Relaxed structures from a DFT study of interstitial Cl at the Frank partial of interstitial type in Si (Fd-3m)

They can include metastable forms and reference structures, such as a clean host or a free molecule. Learned potentials proposed many of the starting structures, and made any amorphous part.

The defect in the dipole's cell (ClSi624, charge +1), relaxed in r2SCAN:
625
Lattice="20.0514 -20.3168 -0.0005 20.2121 20.3168 -0.0013 0 0 15.3992" pbc="T T T"
Si 25.35 -12.417 0.017
Si 18.651 -9.756 0.018
Si 14.119 -9.158 0.004
Si 20.901 -9.01 0.038
Si 14.136 -6.768 0.043
Si 29.945 -6.778 0.045
Si 29.96 -4.451 0.025
Si 25.551 6.813 0.037
Si 18.796 9.02 0.037
Si 25.574 9.201 0.001
Si 21.042 9.775 0.016
Si 14.339 12.391 0.016
Si 25.359 -10.079 0.053
Si 27.643 -9.57 0.096
Si 27.644 -7.197 0.099
Si 20.928 -6.657 0.078
Si 23.21 -5.969 0.096
Si 16.372 -5.898 0.067
Si 23.252 -3.585 0.14
Si 16.384 -3.52 0.118
Si 25.544 -2.866 0.148
Si 11.799 -2.813 0.12
Si 18.662 -2.738 0.129
Si 21.031 2.755 0.127
Si 27.852 2.982 0.066
Si 23.305 3.545 0.115
Si 16.45 3.6 0.138
Si 23.322 5.926 0.065
Si 16.494 5.975 0.098
Si 9.778 6.545 0.129
Si 18.771 6.669 0.077
Si 12.045 7.115 0.114
Si 12.047 9.49 0.09
Si 14.324 10.046 0.055
Si 18.708 -0.366 0.192
Si 20.981 0.382 0.192
Si 14.165 2.884 0.165
Si 9.757 4.151 0.175
Si 25.519 -0.42 0.283
Si 14.175 0.466 0.279
Si 27.715 0.554 0.346
Si 11.914 -0.301 0.425
Si 8.296 -1.34 1.472
Si 31.477 1.422 1.45
Si 6.008 -1.137 1.596
Si 33.74 1.148 1.581
Cl 29.575 -1.836 1.697
Si 33.679 -1.118 1.675
Si 5.953 1.123 1.653
Si 3.844 1.951 1.738
Si 37.819 1.982 1.732
Si 22.079 18.35 1.732
Si 19.751 -19.149 1.751
Si 17.56 -15.994 1.837
Si 6.382 -4.762 1.841
Si 8.502 -3.634 1.841
Si 35.802 -1.94 1.752
Si 31.188 3.698 1.835
Si 33.312 4.805 1.837
Si 22.124 16.01 1.835
Si 19.932 19.158 1.751
Si 24.115 -16.067 1.869
Si 19.754 -15.206 1.855
Si 26.439 -13.265 1.943
Si 13.084 -13.189 1.867
Si 19.75 -12.876 1.898
Si 15.269 -12.222 1.888
Si 21.984 -12.156 1.919
Si 15.276 -9.866 1.926
Si 10.81 -9.562 1.892
Si 17.505 -9.015 1.946
Si 10.856 -7.186 1.888
Si 33.326 -4.737 1.895
Si 35.62 -4.246 1.865
Si 6.36 4.728 1.898
Si 28.837 7.238 1.887
Si 22.191 9.039 1.945
Si 28.884 9.613 1.891
Si 24.416 9.902 1.924
Si 17.703 12.152 1.917
Si 24.426 12.257 1.886
Si 19.936 12.885 1.896
Si 13.253 13.248 1.943
Si 26.61 13.231 1.866
Si 19.931 15.215 1.853
Si 28.74 -10.467 2.028
Si 22.001 -9.822 1.96
Si 24.277 -9.213 1.983
Si 31.017 -7.563 2.026
Si 24.29 -6.855 2.017
Si 17.522 -6.655 1.988
Si 26.575 -6.275 2.042
Si 12.979 -6.028 1.971
Si 19.785 -5.881 2.006
Si 12.968 -3.594 2.035
Si 19.816 -3.518 2.049
Si 15.229 -2.739 2.05
Si 19.879 3.532 2.048
Si 26.705 3.665 2.029
Si 19.912 5.896 2.006
Si 26.708 6.093 1.973
Si 13.111 6.189 2.045
Si 22.172 6.677 1.987
Si 15.387 6.819 2.02
Si 8.693 7.474 2.04
Si 15.41 9.182 1.983
Si 17.683 9.816 1.959
Si 10.964 10.388 2.025
Si 26.551 -3.854 2.075
Si 28.881 -3.877 2.059
Si 22.105 -2.784 2.067
Si 22.118 -0.406 2.126
Si 17.569 0.421 2.124
Si 17.593 2.796 2.067
Si 24.458 2.771 2.051
Si 10.792 3.146 2.135
Si 13.071 3.786 2.081
Si 15.304 -0.345 2.177
Si 24.378 0.373 2.179
Si 10.877 0.711 2.425
Si 28.781 0.117 2.502
Si 8.825 -0.073 3.334
Si 30.937 0.36 3.43
Si 5.029 -1.925 3.543
Si 34.67 1.952 3.548
Si 32.436 -1.525 3.599
Si 2.874 -1.159 3.646
Si 36.819 1.175 3.649
Si 7.153 1.591 3.573
Si 20.761 -18.344 3.68
Si 36.829 -1.14 3.663
Si 2.846 1.153 3.663
Si 18.916 18.354 3.679
Si 20.829 -16.003 3.775
Si 23.046 -15.27 3.797
Si 16.467 -15.223 3.767
Si 23.074 -12.958 3.841
Si 16.432 -12.901 3.81
Si 18.645 -12.098 3.827
Si 11.955 -10.22 3.818
Si 9.707 -6.535 3.803
Si 5.177 -4.213 3.756
Si 9.726 -4.147 3.789
Si 32.231 -3.849 3.803
Si 7.444 3.874 3.82
Si 29.977 4.198 3.801
Si 34.508 4.242 3.754
Si 29.983 6.586 3.804
Si 32.126 7.735 3.798
Si 27.737 10.264 3.818
Si 21.047 12.115 3.825
Si 27.782 12.626 3.796
Si 23.258 12.927 3.807
Si 16.612 12.957 3.838
Si 23.221 15.247 3.766
Si 16.636 15.271 3.795
Si 18.852 16.012 3.773
Si 25.354 -12.41 3.87
Si 25.366 -10.069 3.909
Si 18.649 -9.758 3.869
Si 14.119 -9.158 3.854
Si 20.898 -9.014 3.889
Si 14.136 -6.768 3.893
Si 20.923 -6.663 3.928
Si 23.204 -5.98 3.949
Si 16.372 -5.899 3.917
Si 23.322 5.925 3.918
Si 16.494 5.975 3.948
Si 18.771 6.669 3.928
Si 25.55 6.814 3.897
Si 18.796 9.02 3.887
Si 25.573 9.202 3.854
Si 21.042 9.775 3.867
Si 14.323 10.046 3.906
Si 14.337 12.391 3.868
Si 27.653 -9.556 3.952
Si 27.653 -7.179 3.977
Si 29.941 -6.692 4.003
Si 23.241 -3.601 3.988
Si 16.384 -3.52 3.967
Si 25.532 -2.898 4.034
Si 11.799 -2.814 3.97
Si 18.662 -2.739 3.978
Si 18.708 -0.367 4.042
Si 20.98 0.382 4.045
Si 21.03 2.754 3.978
Si 14.165 2.884 4.016
Si 27.871 2.918 3.984
Si 23.304 3.544 3.971
Si 16.45 3.6 3.989
Si 9.757 4.151 4.026
Si 9.778 6.545 3.981
Si 12.045 7.116 3.968
Si 12.046 9.491 3.952
Si 29.962 -4.329 4.086
Si 25.464 -0.469 4.143
Si 14.175 0.466 4.129
Si 11.914 -0.301 4.275
Si 27.656 0.395 4.44
Si 8.296 -1.34 5.321
Si 6.008 -1.136 5.445
Si 31.474 1.487 5.418
Si 33.706 -1.098 5.503
Si 5.953 1.124 5.503
Si 33.737 1.168 5.477
Si 19.751 -19.146 5.601
Si 35.819 -1.94 5.583
Si 3.844 1.953 5.588
Si 37.82 1.984 5.586
Si 22.079 18.352 5.58
Si 19.931 19.16 5.598
Si 24.116 -16.066 5.719
Si 17.56 -15.991 5.687
Si 19.756 -15.203 5.705
Si 13.092 -13.174 5.722
Si 19.754 -12.872 5.748
Si 15.275 -12.214 5.74
Si 10.81 -9.565 5.743
Si 10.856 -7.188 5.738
Si 6.382 -4.761 5.691
Si 33.317 -4.722 5.736
Si 35.615 -4.243 5.714
Si 8.502 -3.633 5.69
Si 31.203 3.757 5.724
Si 6.361 4.73 5.748
Si 33.333 4.826 5.697
Si 28.836 7.233 5.743
Si 28.884 9.61 5.742
Si 24.426 12.258 5.736
Si 19.935 12.886 5.744
Si 26.61 13.232 5.716
Si 19.93 15.217 5.701
Si 22.123 16.012 5.683
Si 26.441 -13.263 5.795
Si 21.989 -12.148 5.769
Si 15.278 -9.861 5.777
Si 22.01 -9.813 5.811
Si 24.286 -9.192 5.835
Si 17.506 -9.013 5.797
Si 17.522 -6.654 5.838
Si 12.979 -6.029 5.821
Si 26.708 6.083 5.828
Si 22.171 6.677 5.839
Si 22.191 9.038 5.795
Si 15.41 9.183 5.833
Si 17.683 9.818 5.808
Si 24.416 9.903 5.776
Si 17.703 12.153 5.766
Si 13.253 13.26 5.788
Si 28.742 -10.462 5.883
Si 31.022 -7.561 5.915
Si 24.307 -6.828 5.871
Si 26.589 -6.219 5.898
Si 19.784 -5.882 5.857
Si 26.619 -3.808 5.944
Si 12.968 -3.595 5.885
Si 19.813 -3.52 5.899
Si 22.101 -2.789 5.92
Si 15.23 -2.74 5.899
Si 17.593 2.795 5.917
Si 24.456 2.756 5.902
Si 19.879 3.531 5.9
Si 26.704 3.651 5.909
Si 13.071 3.786 5.932
Si 19.912 5.895 5.856
Si 13.111 6.19 5.896
Si 15.387 6.82 5.87
Si 8.694 7.478 5.891
Si 10.965 10.392 5.889
Si 28.892 -3.168 5.971
Si 22.106 -0.411 5.984
Si 15.305 -0.347 6.026
Si 17.569 0.419 5.975
Si 24.362 0.354 6.048
Si 10.791 3.146 5.985
Si 28.838 -0.709 6.294
Si 10.877 0.71 6.275
Si 8.825 -0.073 7.184
Si 30.874 0.121 7.19
Si 5.029 -1.924 7.392
Si 32.528 -1.568 7.434
Si 7.154 1.591 7.422
Si 34.692 1.958 7.421
Si 20.762 -18.342 7.53
Si 2.874 -1.158 7.495
Si 36.829 -1.141 7.509
Si 2.846 1.154 7.513
Si 36.834 1.173 7.51
Si 18.917 18.355 7.525
Si 20.831 -16.001 7.625
Si 23.048 -15.265 7.647
Si 16.475 -15.219 7.621
Si 5.176 -4.211 7.605
Si 9.726 -4.147 7.638
Si 34.52 4.246 7.614
Si 27.782 12.626 7.645
Si 23.219 15.249 7.613
Si 16.636 15.273 7.642
Si 18.852 16.013 7.621
Si 23.079 -12.952 7.691
Si 16.436 -12.898 7.662
Si 25.359 -12.399 7.719
Si 18.648 -12.096 7.678
Si 11.955 -10.22 7.67
Si 18.652 -9.756 7.719
Si 14.118 -9.159 7.705
Si 20.9 -9.011 7.739
Si 14.135 -6.769 7.743
Si 9.707 -6.535 7.653
Si 32.245 -3.86 7.663
Si 7.444 3.875 7.669
Si 29.957 4.208 7.662
Si 29.98 6.591 7.665
Si 25.551 6.81 7.748
Si 32.124 7.735 7.651
Si 18.796 9.02 7.735
Si 25.574 9.2 7.704
Si 21.041 9.776 7.715
Si 27.736 10.264 7.668
Si 21.047 12.116 7.672
Si 14.338 12.399 7.715
Si 23.256 12.93 7.654
Si 16.614 12.959 7.688
Si 25.374 -10.056 7.757
Si 27.66 -9.533 7.801
Si 27.658 -7.15 7.819
Si 20.924 -6.66 7.778
Si 29.921 -6.571 7.821
Si 23.203 -5.974 7.799
Si 16.371 -5.899 7.767
Si 23.243 -3.597 7.841
Si 16.383 -3.521 7.818
Si 11.8 -2.814 7.82
Si 18.661 -2.74 7.829
Si 21.03 2.752 7.829
Si 27.897 2.844 7.82
Si 23.306 3.538 7.821
Si 16.449 3.598 7.838
Si 23.322 5.92 7.767
Si 16.494 5.974 7.797
Si 9.779 6.547 7.831
Si 18.77 6.669 7.776
Si 12.046 7.117 7.82
Si 12.047 9.494 7.807
Si 14.323 10.052 7.754
Si 29.938 -4.165 7.869
Si 25.527 -2.887 7.874
Si 18.704 -0.368 7.895
Si 20.975 0.379 7.901
Si 14.166 2.88 7.863
Si 9.757 4.152 7.876
Si 25.52 -0.464 7.985
Si 14.175 0.462 7.978
Si 11.914 -0.302 8.124
Si 27.781 0.307 8.141
Si 8.293 -1.34 9.171
Si 31.391 1.371 9.189
Si 6.005 -1.137 9.296
Si 33.681 1.157 9.302
Si 35.841 -1.943 9.44
Si 33.734 -1.106 9.362
Si 5.955 1.124 9.352
Si 3.847 1.954 9.437
Si 37.831 1.983 9.442
Si 22.08 18.35 9.429
Si 19.932 19.159 9.446
Si 19.76 -19.148 9.454
Si 17.566 -15.992 9.539
Si 6.381 -4.76 9.539
Si 8.501 -3.633 9.54
Si 31.191 3.67 9.548
Si 33.312 4.795 9.545
Si 22.124 16.011 9.533
Si 24.117 -16.064 9.569
Si 19.76 -15.202 9.555
Si 26.443 -13.259 9.643
Si 13.083 -13.196 9.571
Si 19.757 -12.871 9.598
Si 15.267 -12.225 9.59
Si 21.991 -12.146 9.619
Si 15.275 -9.869 9.627
Si 10.808 -9.563 9.594
Si 17.504 -9.017 9.647
Si 10.855 -7.186 9.588
Si 33.326 -4.73 9.591
Si 35.621 -4.244 9.565
Si 6.362 4.733 9.597
Si 28.831 7.24 9.594
Si 22.189 9.039 9.643
Si 28.882 9.614 9.594
Si 24.411 9.91 9.62
Si 17.707 12.152 9.613
Si 24.424 12.263 9.583
Si 19.937 12.886 9.594
Si 26.609 13.234 9.564
Si 13.253 13.258 9.638
Si 19.93 15.216 9.55
Si 28.743 -10.453 9.727
Si 22.012 -9.811 9.66
Si 24.288 -9.187 9.684
Si 31.005 -7.504 9.729
Si 24.31 -6.823 9.72
Si 17.521 -6.656 9.688
Si 26.59 -6.206 9.744
Si 12.979 -6.029 9.671
Si 19.783 -5.882 9.707
Si 12.967 -3.595 9.736
Si 19.814 -3.519 9.749
Si 24.466 2.756 9.75
Si 19.876 3.532 9.747
Si 26.724 3.624 9.733
Si 19.91 5.895 9.704
Si 26.714 6.066 9.67
Si 13.114 6.178 9.74
Si 22.169 6.677 9.685
Si 15.388 6.819 9.717
Si 8.696 7.484 9.739
Si 15.413 9.183 9.679
Si 17.685 9.817 9.657
Si 10.958 10.428 9.723
Si 26.627 -3.796 9.784
Si 28.902 -3.148 9.836
Si 22.1 -2.787 9.768
Si 15.229 -2.74 9.75
Si 22.126 -0.41 9.827
Si 17.566 0.419 9.826
Si 17.591 2.795 9.766
Si 10.791 3.144 9.834
Si 13.073 3.778 9.779
Si 15.303 -0.347 9.878
Si 24.392 0.358 9.882
Si 28.819 -0.702 10.147
Si 10.877 0.709 10.124
Si 8.825 -0.074 11.033
Si 30.869 0.093 11.047
Si 5.026 -1.925 11.243
Si 34.659 1.943 11.249
Si 32.533 -1.581 11.281
Si 2.87 -1.16 11.348
Si 36.813 1.171 11.347
Si 7.153 1.59 11.272
Si 20.772 -18.343 11.38
Si 36.841 -1.142 11.364
Si 2.853 1.152 11.362
Si 18.925 18.354 11.378
Si 20.833 -16.002 11.475
Si 23.049 -15.265 11.497
Si 16.47 -15.225 11.468
Si 23.079 -12.952 11.54
Si 16.433 -12.903 11.51
Si 18.646 -12.098 11.526
Si 11.956 -10.222 11.518
Si 9.706 -6.532 11.502
Si 5.177 -4.213 11.456
Si 9.725 -4.145 11.488
Si 32.248 -3.87 11.516
Si 7.444 3.873 11.518
Si 29.964 4.19 11.491
Si 34.514 4.234 11.458
Si 29.985 6.579 11.502
Si 32.124 7.732 11.497
Si 25.57 9.209 11.543
Si 27.733 10.271 11.515
Si 21.047 12.115 11.523
Si 27.78 12.631 11.494
Si 23.257 12.928 11.506
Si 16.618 12.955 11.534
Si 23.22 15.248 11.464
Si 16.64 15.269 11.491
Si 18.855 16.012 11.472
Si 25.359 -12.4 11.568
Si 25.374 -10.057 11.605
Si 18.65 -9.758 11.568
Si 27.659 -9.534 11.648
Si 14.118 -9.16 11.554
Si 20.899 -9.011 11.588
Si 14.136 -6.769 11.593
Si 20.924 -6.66 11.628
Si 23.203 -5.973 11.647
Si 16.372 -5.899 11.617
Si 23.32 5.925 11.612
Si 16.494 5.975 11.647
Si 18.77 6.67 11.626
Si 25.544 6.823 11.576
Si 18.796 9.02 11.586
Si 12.051 9.478 11.623
Si 21.042 9.775 11.565
Si 14.325 10.045 11.6
Si 14.343 12.39 11.558
Si 27.658 -7.151 11.661
Si 29.922 -6.574 11.667
Si 29.939 -4.165 11.726
Si 23.244 -3.596 11.689
Si 16.384 -3.52 11.668
Si 25.528 -2.883 11.715
Si 11.799 -2.813 11.67
Si 18.662 -2.739 11.678
Si 18.709 -0.367 11.742
Si 20.983 0.381 11.741
Si 21.029 2.754 11.674
Si 14.166 2.882 11.715
Si 27.893 2.851 11.669
Si 23.302 3.543 11.66
Si 16.449 3.6 11.688
Si 9.757 4.15 11.724
Si 9.778 6.544 11.677
Si 12.047 7.107 11.654
Si 25.522 -0.458 11.836
Si 14.174 0.464 11.83
Si 11.914 -0.301 11.975
Si 27.779 0.32 11.999
Si 8.294 -1.34 13.021
Si 31.401 1.383 13.023
Si 6.006 -1.137 13.145
Si 33.686 1.145 13.15
Si 33.733 -1.12 13.213
Si 5.955 1.123 13.204
Si 19.757 -19.149 13.295
Si 35.842 -1.949 13.288
Si 3.846 1.951 13.289
Si 37.828 1.981 13.275
Si 22.076 18.35 13.284
Si 19.927 19.157 13.304
Si 24.116 -16.067 13.418
Si 17.562 -15.994 13.387
Si 19.756 -15.204 13.404
Si 13.084 -13.195 13.417
Si 19.754 -12.873 13.447
Si 15.268 -12.224 13.438
Si 10.809 -9.561 13.44
Si 10.855 -7.185 13.437
Si 6.381 -4.76 13.391
Si 33.331 -4.745 13.439
Si 35.624 -4.251 13.415
Si 8.501 -3.633 13.39
Si 31.195 3.678 13.388
Si 6.36 4.727 13.446
Si 33.314 4.797 13.389
Si 28.834 7.243 13.43
Si 28.883 9.617 13.436
Si 24.426 12.258 13.435
Si 19.936 12.885 13.445
Si 26.609 13.233 13.416
Si 19.931 15.216 13.402
Si 22.125 16.01 13.384
Si 26.439 -13.267 13.49
Si 21.989 -12.149 13.468
Si 15.275 -9.868 13.475
Si 22.009 -9.814 13.509
Si 24.285 -9.193 13.532
Si 17.504 -9.016 13.496
Si 31.033 -7.601 13.514
Si 17.522 -6.655 13.538
Si 12.979 -6.028 13.521
Si 26.69 3.689 13.537
Si 26.7 6.105 13.499
Si 22.171 6.677 13.535
Si 22.19 9.039 13.494
Si 15.411 9.183 13.53
Si 17.683 9.817 13.508
Si 24.416 9.902 13.471
Si 10.969 10.363 13.544
Si 17.704 12.152 13.465
Si 13.262 13.242 13.482
Si 28.74 -10.469 13.571
Si 24.307 -6.828 13.567
Si 26.588 -6.219 13.59
Si 19.785 -5.881 13.556
Si 26.621 -3.807 13.622
Si 12.968 -3.594 13.585
Si 19.816 -3.518 13.6
Si 22.103 -2.784 13.616
Si 15.229 -2.739 13.6
Si 17.593 2.796 13.616
Si 24.455 2.77 13.592
Si 19.879 3.532 13.597
Si 13.071 3.785 13.629
Si 19.912 5.896 13.555
Si 13.111 6.189 13.59
Si 15.387 6.82 13.568
Si 8.692 7.473 13.587
Si 28.892 -3.168 13.698
Si 22.121 -0.406 13.675
Si 15.305 -0.346 13.727
Si 17.57 0.42 13.673
Si 24.382 0.369 13.721
Si 10.791 3.145 13.684
Si 28.825 -0.667 14.026
Si 10.877 0.71 13.974
Si 8.825 -0.074 14.883
Si 30.892 0.115 14.88
Si 5.029 -1.925 15.093
Si 32.513 -1.599 15.119
Si 7.154 1.59 15.123
Si 34.689 1.95 15.077
Si 20.76 -18.347 15.228
Si 2.874 -1.159 15.197
Si 36.819 -1.145 15.224
Si 2.845 1.152 15.213
Si 36.832 1.169 15.188
Si 18.909 18.354 15.236
Si 20.828 -16.006 15.324
Si 23.044 -15.273 15.346
Si 16.469 -15.223 15.317
Si 5.177 -4.213 15.306
Si 9.725 -4.146 15.338
Si 29.97 4.221 15.328
Si 34.513 4.236 15.305
Si 29.985 6.599 15.346
Si 32.126 7.739 15.344
Si 27.781 12.626 15.345
Si 23.22 15.246 15.315
Si 16.641 15.269 15.344
Si 18.855 16.011 15.323
Si 23.071 -12.962 15.39
Si 16.433 -12.901 15.358
Si 18.646 -12.097 15.375
Si 11.956 -10.217 15.366
Si 9.707 -6.534 15.352
Si 32.237 -3.902 15.362
Si 7.444 3.874 15.368
Si 27.737 10.264 15.365
Si 21.047 12.115 15.374
Si 23.258 12.926 15.357
Si 16.615 12.955 15.388
